Relaxed surfaces of SiGeAl2As3Ga (R3m)

Miller indices refer to the conventional cell with roughly a = 4.0 Å, c = 78.4 Å. A slab's termination, or an adsorbate's site, needn't be the most stable one. Unless it was free, the lattice is the bulk crystal's, which may come from another functional.

A (11-20) slab (24 Al, 36 As, 12 Ga, 12 Ge and 12 Si atoms), relaxed in r2SCAN:
96
Lattice="6.9083 0 0 2.3028 26.1001 0 0 0 23.9113" pbc="T T F"
As 2.391 8.88 6.697
As 6.975 12.176 6.691
As 4.652 15.462 6.688
As 2.338 18.753 6.692
As 6.936 22.023 6.716
Ge 7.007 2.468 6.828
As 4.692 5.528 6.751
Ge 4.63 25.418 6.914
Al 2.596 6.589 7.401
Al 7.2 9.885 7.379
Al 4.874 13.172 7.379
Al 2.55 16.454 7.382
Ga 7.128 19.716 7.381
Ga 4.84 23.002 7.453
Si 4.901 3.338 7.558
Si 0.266 0.201 7.672
Al 5.707 6.348 8.849
Al 3.394 9.632 8.823
Al 7.982 12.91 8.822
Al 5.656 16.184 8.825
Ga 3.332 19.454 8.855
Ga 7.931 22.741 8.88
Ge 3.334 2.38 9.041
Si 1.053 3.152 8.951
As 1.105 5.545 8.996
As 5.707 8.799 8.955
As 3.387 12.078 8.953
As 7.972 15.357 8.955
As 5.65 18.631 8.968
As 3.332 21.898 8.994
Ge 7.894 25.209 9.017
Si 5.65 26.083 9.005
Ge 6.842 2.39 10.947
As 4.576 5.57 10.918
As 2.279 8.845 10.91
As 6.864 12.104 10.901
As 4.538 15.365 10.899
As 2.21 18.625 10.913
As 6.804 21.906 10.923
Si 4.551 3.177 10.989
Al 2.262 6.402 10.994
Al 6.861 9.658 10.981
Al 4.537 12.917 10.985
Al 2.213 16.178 10.993
Ga 6.805 19.462 11
Ga 4.5 22.77 11.006
Ge 4.519 25.258 10.973
Si 9.144 26.063 10.96
Si 1.097 3.177 12.922
Al 5.716 6.402 12.917
Al 3.407 9.658 12.931
Al 7.991 12.917 12.926
Al 5.667 16.178 12.919
Ga 3.35 19.462 12.911
Ga 7.954 22.77 12.906
Ge 7.973 25.258 12.938
Ge 3.388 2.39 12.964
As 1.122 5.57 12.993
As 5.733 8.845 13.002
As 3.41 12.104 13.011
As 7.992 15.365 13.013
As 5.664 18.625 12.998
As 3.35 21.906 12.989
Si 5.69 26.063 12.952
Ge 6.788 2.38 14.87
As 4.56 5.545 14.915
As 2.196 18.631 14.943
As 6.786 21.898 14.918
Ge 4.44 25.209 14.895
Si 9.104 26.083 14.906
Si 4.507 3.152 14.96
As 2.252 8.799 14.956
As 6.841 12.078 14.958
As 4.518 15.357 14.956
Ga 4.477 22.741 15.032
Al 2.252 6.348 15.062
Al 6.848 9.632 15.088
Al 4.528 12.91 15.089
Al 2.202 16.184 15.086
Ga 6.786 19.454 15.056
Si 3.72 0.201 16.239
Si 1.447 3.338 16.353
Al 6.051 6.589 16.511
Al 3.746 9.885 16.532
Al 1.42 13.172 16.532
Al 6.004 16.454 16.529
Ga 3.674 19.716 16.53
Ga 8.294 23.002 16.458
Ge 8.084 25.418 16.998
Ge 3.553 2.468 17.084
As 1.238 5.528 17.161
As 5.845 8.88 17.214
As 3.521 12.176 17.22
As 8.106 15.462 17.223
As 5.793 18.753 17.219
As 3.481 22.023 17.195

A (0 1 -1 32) slab (24 Al, 36 As, 12 Ga, 12 Ge and 12 Si atoms), relaxed in r2SCAN with the first 32 atoms held:
96
Lattice="3.9885 0 0 0 45.1522 0 0 0 24.0605" pbc="T T F"
Ge 0 7.079 11.041
Si 1.994 8.464 11.005
As 0 12.668 10.963
Al 1.994 14.092 10.983
As 0 18.323 10.979
Al 1.994 19.753 11.006
As 0 23.982 11.001
Al 1.994 25.412 11.027
As 0 29.641 11.022
Al 1.994 31.07 11.047
As 0 35.3 11.043
Ge 0 1.477 11.101
Si 1.994 2.866 11.069
Ga 1.994 36.728 11.067
As 0 40.955 11.058
Ga 1.994 42.383 11.082
Ge 1.994 4.26 13.038
Si 0 5.645 13.001
As 1.994 9.849 12.96
Al 0 11.274 12.979
As 1.994 15.504 12.976
Al 0 16.934 13.003
As 1.994 21.164 12.998
Al 0 22.593 13.024
As 1.994 26.823 13.019
Al 0 28.251 13.044
As 1.994 32.481 13.039
Si 0 0.047 13.066
Ga 0 33.909 13.064
As 1.994 38.136 13.055
Ga 0 39.564 13.079
Ge 1.994 43.81 13.097
As 0 18.188 6.739
As 0 1.197 6.79
Ge 0 12.515 6.82
As 0 23.845 6.777
As 0 29.507 6.796
As 0 35.153 6.817
As 0 40.788 6.831
Si 1.994 8.608 7.064
Al 1.994 19.352 7.439
Ga 1.994 2.385 7.455
Al 1.994 25.02 7.458
Al 1.994 30.681 7.478
Al 1.994 36.327 7.493
Ga 1.994 41.984 7.493
Si 1.994 13.59 7.63
Ge 0 7.49 7.768
Al 0 16.981 8.872
Al 0 22.628 8.913
Al 0 28.291 8.932
Ga 0 0.083 9.025
Si 0 11.339 8.969
As 1.994 15.525 8.972
As 1.994 21.19 9.004
As 1.994 26.853 9.025
As 1.994 32.511 9.049
Al 0 33.947 8.959
Ga 0 39.592 8.997
Ge 1.994 4.218 9.088
Si 0 5.552 9.119
Ge 1.994 9.949 9.082
As 1.994 38.159 9.057
As 1.994 43.803 9.069
Ge 0 1.519 15.012
Si 1.994 2.888 15.034
As 0 7.045 14.95
Al 1.994 8.483 15.04
As 0 12.698 14.982
As 0 18.365 15.003
As 0 24.025 15.027
As 0 29.692 15.035
Ge 0 41.137 15.037
Al 1.994 14.147 15.059
Al 1.994 19.809 15.082
Al 1.994 25.467 15.099
Ga 1.994 31.134 15.12
As 0 35.355 15.059
Ga 1.994 36.805 15.136
Si 1.994 42.496 15.13
Al 0 5.173 16.496
Al 0 10.845 16.528
Al 0 16.516 16.55
Si 0 39.325 16.542
Si 0 44.879 16.544
Al 0 22.177 16.574
Ga 0 27.853 16.588
Ga 0 33.516 16.612
As 1.994 4.006 17.181
As 1.994 9.663 17.197
As 1.994 15.33 17.215
As 1.994 20.994 17.238
Ge 1.994 38.212 17.218
As 1.994 26.658 17.258
As 1.994 32.316 17.285
Ge 1.994 43.743 17.258

A (11-23) slab (24 Al, 36 As, 12 Ga, 12 Ge and 12 Si atoms), relaxed in r2SCAN with the first 36 atoms held:
96
Lattice="6.9083 0 0 -1.1514 26.1762 0 0 0 25.687" pbc="T T F"
Ge 1.151 25.084 10.704
Si 5.757 25.859 10.763
Ge 0 2.088 10.947
Si 4.606 2.857 11.006
As 4.606 5.246 11.188
Al 2.303 6.083 11.252
As 2.303 8.519 11.438
Al 0 9.365 11.503
As 0 11.798 11.689
Al 4.606 12.644 11.753
As 4.606 15.078 11.939
Al 2.303 15.921 12.004
As 2.303 18.355 12.19
Ga 0 19.198 12.254
As 0 21.627 12.44
Ga 4.606 22.47 12.504
Ge 4.606 24.932 12.692
Si 2.303 25.707 12.752
Ge 3.454 1.936 12.935
Si 1.151 2.705 12.994
As 1.151 5.094 13.177
Al 5.757 5.931 13.241
As 5.757 8.367 13.427
Al 3.454 9.213 13.491
As 3.454 11.647 13.677
Al 1.151 12.492 13.742
As 1.151 14.926 13.928
Al 5.757 15.769 13.992
As 5.757 18.203 14.178
Ga 3.454 19.046 14.243
As 3.454 21.476 14.428
Ga 1.151 22.318 14.493
Ge 1.151 24.78 14.681
Si 5.757 25.555 14.74
Ge 0 1.784 14.924
Si 4.606 2.553 14.983
As 4.789 5.446 6.988
Ge 6.753 1.646 7.132
As 2.462 8.825 7.237
As 0.149 12.162 7.48
Si 4.961 3.184 7.656
Al 2.67 6.459 7.7
As 4.738 15.459 7.726
Al 0.357 9.805 7.959
As 2.439 18.762 7.964
Al 4.945 13.105 8.212
As 0.223 22.047 8.187
Al 2.629 16.4 8.461
Ge 4.775 25.564 8.541
Ga 0.318 19.676 8.696
Ga 5.012 22.997 8.832
Ge 3.299 2.246 8.998
Si 0.994 2.892 8.965
As 1.122 5.292 9.162
Al 5.734 6.159 9.17
Si 2.583 26.132 9.194
As 5.758 8.611 9.43
Al 3.44 9.449 9.421
As 3.446 11.903 9.686
Al 1.13 12.746 9.672
As 1.135 15.2 9.94
Al 5.724 16.033 9.916
As 5.738 18.488 10.19
Ga 3.43 19.35 10.163
As 3.48 21.83 10.385
Ga 1.137 22.624 10.452
As 4.555 4.931 15.145
Al 2.187 5.591 15.424
As 2.273 8.106 15.419
Al -0.025 8.974 15.585
As -0.018 11.451 15.664
Al 4.577 12.28 15.826
As 4.579 14.751 15.919
Al 2.263 15.573 16.079
As 2.274 18.039 16.174
Ga -0.049 18.834 16.315
As -0.072 21.283 16.381
Ga 4.579 22.271 16.568
Si 2.459 25.676 16.574
Ge 4.716 24.773 16.726
Si 1.248 2.155 16.902
Al 6.056 5.758 16.879
Al 3.77 9.105 17.047
Ge 3.646 1.843 17.071
Al 1.467 12.43 17.307
As 1.167 4.569 17.473
As 5.874 8.065 17.635
Al 6.051 15.733 17.574
Ga 3.728 19.052 17.831
As 3.569 11.373 17.88
Ga 1.412 22.278 17.992
Ge 0.838 24.719 18.018
As 1.256 14.688 18.147
Si 0.287 0.158 18.174
As 5.847 18.002 18.416
As 3.541 21.342 18.658

A (11-26) slab (24 Al, 36 As, 12 Ga, 12 Ge and 12 Si atoms), relaxed in r2SCAN with the first 40 atoms held:
96
Lattice="6.9083 0 0 2.3028 26.4031 0 0 0 27.1413" pbc="T T F"
As 4.606 4.297 11.275
As 5.757 17.595 11.289
Al 2.303 5.127 11.402
Ga 3.454 18.431 11.417
As 2.303 7.542 11.771
As 3.454 20.839 11.785
Al 6.908 8.381 11.899
Ga 8.06 21.675 11.913
As 6.908 10.793 12.267
Ge 8.06 24.115 12.286
Al 4.606 11.631 12.395
Si 5.757 24.884 12.403
Ge 3.454 0.865 12.768
As 4.606 14.044 12.764
Si 1.151 1.627 12.884
Al 2.303 14.88 12.892
As 1.151 3.996 13.246
As 2.303 17.294 13.261
Al 5.757 4.826 13.373
Ga 6.908 18.129 13.388
As 5.757 7.241 13.742
As 6.908 20.538 13.757
Al 3.454 8.08 13.87
Ga 4.606 21.373 13.884
As 3.454 10.492 14.239
Ge 4.606 23.814 14.257
Al 1.151 11.33 14.367
Si 2.303 24.583 14.375
Ge 6.908 0.564 14.739
As 8.06 13.743 14.736
Si 4.606 1.326 14.855
Al 5.757 14.579 14.863
As 4.606 3.695 15.217
As 5.757 16.992 15.232
Al 2.303 4.525 15.344
Ga 3.454 17.828 15.36
As 2.303 6.939 15.713
As 3.454 20.237 15.728
Al 6.908 7.778 15.841
Ga 8.06 21.072 15.856
As 4.829 4.822 7.179
As 2.483 8.188 7.603
Al 2.725 5.794 7.92
As 7.065 11.485 8.094
Si 5.293 2.741 8.232
Al 7.283 9.1 8.402
As 4.754 14.747 8.601
Si 0.703 2.269 8.749
Ge 3.429 1.329 8.759
Al 4.957 12.363 8.905
As 2.506 18.017 9.138
As 1.163 4.565 9.302
Al 5.78 5.416 9.366
Al 2.654 15.623 9.417
As 7.157 21.236 9.595
Si 6.607 25.618 9.552
As 5.759 7.835 9.793
Al 3.439 8.643 9.831
Ga 7.289 18.848 9.901
Ge 4.601 24.404 10.236
As 3.444 11.065 10.282
Al 1.128 11.899 10.327
Ga 5.023 21.976 10.353
Si 8.979 25.271 10.374
Ge 6.888 1.229 10.818
As 8.044 14.324 10.782
Al 5.729 15.163 10.831
Si 4.58 1.919 10.91
As 6.885 10.202 16.211
Ge 8.054 23.544 16.212
Si 5.735 24.294 16.318
Al 4.563 11.001 16.423
Ge 3.59 0.237 16.734
As 4.573 13.445 16.715
Si 1.181 1.139 16.83
Al 6.114 4.547 16.939
Al 2.255 14.249 16.925
As 2.27 16.693 17.207
As 1.312 3.469 17.381
Al 3.798 7.801 17.416
Ga 6.857 17.483 17.401
As 6.844 19.91 17.66
As 5.919 6.751 17.876
Al 1.461 11.048 17.929
Ga 4.536 20.772 17.89
Ge 8.588 26.25 17.952
Ge 4.787 23.214 18.249
As 3.568 9.97 18.432
Al 6.046 14.311 18.435
Si 2.254 23.931 18.412
As 1.249 13.226 18.934
Ga 3.719 17.58 18.94
As 5.846 16.502 19.44
Ga 8.3 20.873 19.352
Ge 7.283 23.12 19.837
As 3.507 19.783 19.923

A (11-20) slab with N added as an adsorbate (16 Al, 24 As, 8 Ga, 8 Ge, 1 N and 8 Si atoms, net moment 0.4 μB), relaxed in RPBE with the first 32 atoms held:
65
Lattice="7.0393 0 0 2.3464 26.5775 0 0 0 20.0362" pbc="T T F"
As 2.412 9.054 5.447
As 7.077 12.379 5.439
As 4.695 15.678 5.434
As 2.332 18.992 5.404
As 7.005 22.35 5.427
As 4.748 5.64 5.492
Ge 7.108 2.522 5.565
Ge 4.69 25.903 5.618
Ga 7.214 19.992 6.142
Al 2.637 6.741 6.215
Al 7.325 10.07 6.206
Al 4.946 13.373 6.211
Al 2.566 16.682 6.197
Ga 4.881 23.406 6.21
Si 4.951 3.412 6.314
Si 0.225 0.196 6.42
Al 5.782 6.48 7.618
Al 3.426 9.788 7.613
Al 8.096 13.105 7.607
Al 5.715 16.411 7.599
Ga 3.348 19.733 7.599
Ga 8.019 23.079 7.628
Si 1.057 3.253 7.714
Ge 3.366 2.425 7.814
As 1.101 5.678 7.818
As 5.795 8.968 7.795
As 3.424 12.275 7.811
As 8.088 15.595 7.809
As 5.722 18.899 7.796
As 3.35 22.238 7.786
Ge 8.003 25.638 7.762
Si 5.72 26.547 7.788
Ge 6.92 2.495 9.731
As 4.603 5.684 9.71
As 2.281 8.95 9.733
As 6.953 12.262 9.721
As 4.581 15.572 9.721
As 2.218 18.865 9.733
Si 6.773 0.037 9.779
Si 4.565 3.264 9.829
As 6.859 22.199 9.752
Al 2.23 6.449 9.948
Al 6.952 9.766 9.92
Al 4.585 13.077 9.927
Al 2.207 16.371 9.939
Ga 6.878 19.676 9.94
Ga 4.486 23.16 9.91
Ge 4.493 25.732 9.851
N 7.874 26.348 11.037
Si 3.812 0.338 11.267
Si 1.47 3.436 11.293
Al 6.159 6.726 11.315
Al 3.82 10.039 11.311
Al 1.451 13.325 11.317
Al 6.119 16.6 11.338
Ga 3.763 19.869 11.371
Ga 8.467 22.918 11.495
Ge 3.657 2.678 12.1
As 1.212 5.674 12.101
As 5.937 9.045 12.088
As 3.577 12.352 12.096
As 8.246 15.634 12.108
As 5.901 18.914 12.143
As 3.642 22.216 12.161
Ge 7.34 25.094 12.386

A (11-20) slab with N added as an adsorbate (16 Al, 24 As, 8 Ga, 8 Ge, 1 N and 8 Si atoms, net moment 1 μB), relaxed in RPBE with the first 32 atoms held:
65
Lattice="7.0393 0 0 2.3464 26.5775 0 0 0 20.0362" pbc="T T F"
As 2.412 9.054 5.447
As 7.077 12.379 5.439
As 4.695 15.678 5.434
As 2.332 18.992 5.404
As 7.005 22.35 5.427
As 4.748 5.64 5.492
Ge 7.108 2.522 5.565
Ge 4.69 25.903 5.618
Ga 7.214 19.992 6.142
Al 2.637 6.741 6.215
Al 7.325 10.07 6.206
Al 4.946 13.373 6.211
Al 2.566 16.682 6.197
Ga 4.881 23.406 6.21
Si 4.951 3.412 6.314
Si 0.225 0.196 6.42
Al 5.782 6.48 7.618
Al 3.426 9.788 7.613
Al 8.096 13.105 7.607
Al 5.715 16.411 7.599
Ga 3.348 19.733 7.599
Ga 8.019 23.079 7.628
Si 1.057 3.253 7.714
Ge 3.366 2.425 7.814
As 1.101 5.678 7.818
As 5.795 8.968 7.795
As 3.424 12.275 7.811
As 8.088 15.595 7.809
As 5.722 18.899 7.796
As 3.35 22.238 7.786
Ge 8.003 25.638 7.762
Si 5.72 26.547 7.788
Ge 6.953 2.439 9.734
Si 4.649 3.265 9.724
As 4.614 5.679 9.749
As 2.284 8.94 9.738
As 6.951 12.264 9.723
As 4.576 15.582 9.724
As 2.209 18.886 9.735
Ge 4.49 25.763 9.716
As 6.873 22.268 9.771
Si 9.194 26.548 9.776
Al 6.958 9.773 9.92
Al 4.584 13.09 9.928
Al 2.202 16.395 9.937
Ga 6.879 19.738 9.943
Ga 4.501 23.162 9.933
Al 2.223 6.442 9.957
N 3.027 0.253 11.092
Al 3.813 10.048 11.319
Al 1.441 13.347 11.321
Al 6.109 16.646 11.333
Al 6.188 6.722 11.361
Ga 3.736 19.93 11.377
Ga 8.47 23.306 11.369
Ge 3.302 2.229 11.607
Si 1.067 3.267 11.723
Si 4.498 0.15 11.908
As 1.242 5.653 12.124
As 5.941 9.05 12.087
As 3.569 12.358 12.094
As 8.233 15.652 12.104
As 5.882 18.954 12.133
As 3.549 22.272 12.125
Ge 8.994 25.715 12.197

A (11-20) slab (16 Al, 24 As, 8 Ga, 8 Ge and 8 Si atoms), relaxed in RPBE with the first 32 atoms held:
64
Lattice="7.0393 0 0 2.3464 26.5775 0 0 0 20.0362" pbc="T T F"
As 2.412 9.054 5.447
As 7.077 12.379 5.439
As 4.695 15.678 5.434
As 2.332 18.992 5.404
As 7.005 22.35 5.427
As 4.748 5.64 5.492
Ge 7.108 2.522 5.565
Ge 4.69 25.903 5.618
Ga 7.214 19.992 6.142
Al 2.637 6.741 6.215
Al 7.325 10.07 6.206
Al 4.946 13.373 6.211
Al 2.566 16.682 6.197
Ga 4.881 23.406 6.21
Si 4.951 3.412 6.314
Si 0.225 0.196 6.42
Al 5.782 6.48 7.618
Al 3.426 9.788 7.613
Al 8.096 13.105 7.607
Al 5.715 16.411 7.599
Ga 3.348 19.733 7.599
Ga 8.019 23.079 7.628
Si 1.057 3.253 7.714
Ge 3.366 2.425 7.814
As 1.101 5.678 7.818
As 5.795 8.968 7.795
As 3.424 12.275 7.811
As 8.088 15.595 7.809
As 5.722 18.899 7.796
As 3.35 22.238 7.786
Ge 8.003 25.638 7.762
Si 5.72 26.547 7.788
Ge 6.889 2.431 9.721
As 4.62 5.678 9.716
As 2.276 8.966 9.741
As 6.944 12.274 9.725
As 4.569 15.594 9.726
As 2.202 18.898 9.74
As 6.866 22.231 9.748
Si 9.244 26.554 9.743
Si 4.576 3.253 9.822
Ge 4.482 25.633 9.773
Al 2.26 6.477 9.921
Al 6.945 9.786 9.923
Al 4.576 13.104 9.929
Al 2.196 16.41 9.937
Ga 6.866 19.727 9.938
Ga 4.497 23.077 9.909
Si 3.743 0.202 11.103
Si 1.431 3.411 11.225
Al 6.156 6.739 11.321
Al 3.805 10.068 11.33
Al 1.427 13.372 11.325
Al 6.086 16.68 11.339
Ga 8.4 23.397 11.318
Ga 3.693 19.99 11.395
Ge 8.204 25.899 11.894
Ge 3.589 2.522 11.971
As 1.226 5.64 12.048
As 5.931 9.053 12.09
As 3.557 12.378 12.097
As 8.215 15.677 12.102
As 5.849 18.99 12.133
As 3.482 22.349 12.112
